Relaxed structures: Mo0.25W0.75Te2 on SnSe2

In the stack, the two sheets are strained by up to about 3% to share a cell.

The stack (Mo4Se26Sn13Te32W12), relaxed in r2SCAN+rVV10:
87
Lattice="13.9727 0 0 -6.9864 12.1007 0 0 0 24.4237" pbc="T T F"
Se 11.821 0.618 7.016
Se 1.611 1.553 7.015
Se 5.372 2.485 7.017
Se 9.137 3.412 7.019
Se -1.074 4.344 7.017
Se 2.686 5.278 7.016
Se 6.45 6.207 7.017
Se -3.758 7.136 7.017
Se 0.001 8.066 7.015
Se 3.76 8.996 7.016
Se 7.524 9.928 7.015
Se -2.686 10.86 7.015
Se 1.072 11.788 7.018
Sn -0.001 0 8.571
Sn 3.763 0.932 8.574
Sn 7.523 1.862 8.58
Sn 11.285 2.792 8.578
Sn 1.076 3.726 8.575
Sn 4.836 4.656 8.578
Sn 8.599 5.584 8.579
Sn -1.61 6.515 8.578
Sn 2.148 7.447 8.579
Sn 5.909 8.377 8.575
Sn -4.297 9.306 8.572
Sn -0.538 10.236 8.577
Sn 3.221 11.168 8.577
Se 5.915 0.318 10.144
Se 9.671 1.238 10.147
Se -0.549 2.171 10.14
Se 3.215 3.107 10.144
Se 6.986 4.033 10.15
Se 10.747 4.967 10.148
Se 4.299 6.817 10.149
Se 8.07 7.753 10.141
Se -2.141 8.696 10.146
Se 5.375 10.538 10.139
Se -4.836 11.484 10.133
Se 0.532 5.898 10.152
Se 1.617 9.616 10.151
Te 0.318 2.183 13.813
Te 3.807 2.181 13.813
Te 7.297 2.182 13.799
Te 10.794 2.19 13.808
Te -1.436 5.212 13.799
Te 2.063 5.212 13.798
Te 5.546 5.215 13.799
Te 9.042 5.215 13.799
Te -3.19 8.231 13.807
Te 0.308 8.236 13.801
Te 3.802 8.241 13.8
Te 7.29 8.242 13.817
Te -4.934 11.261 13.822
Te -1.437 11.257 13.805
Te 2.054 11.266 13.8
Te 5.554 11.271 13.814
Mo 0.311 0.172 15.636
W 3.806 0.161 15.631
Mo 7.296 0.169 15.624
W 10.789 0.167 15.626
W -1.428 3.2 15.626
W 2.056 3.199 15.627
W 5.558 3.198 15.624
W 9.037 3.199 15.622
Mo -3.184 6.218 15.624
W 0.312 6.213 15.621
Mo 3.804 6.222 15.623
W 7.295 6.214 15.625
W -4.926 9.246 15.633
W -1.444 9.245 15.625
W 2.06 9.25 15.622
W 5.542 9.252 15.629
Te 0.311 2.187 17.448
Te 3.805 2.188 17.441
Te 7.297 2.184 17.444
Te 10.789 2.189 17.439
Te -1.438 5.214 17.443
Te 2.06 5.215 17.443
Te 5.547 5.213 17.444
Te 9.045 5.213 17.444
Te -3.182 8.232 17.446
Te 0.31 8.236 17.437
Te 3.801 8.235 17.444
Te 7.294 8.236 17.442
Te -1.432 11.262 17.446
Te 2.053 11.264 17.444
Te 5.55 11.265 17.449
Te -4.931 11.263 17.451
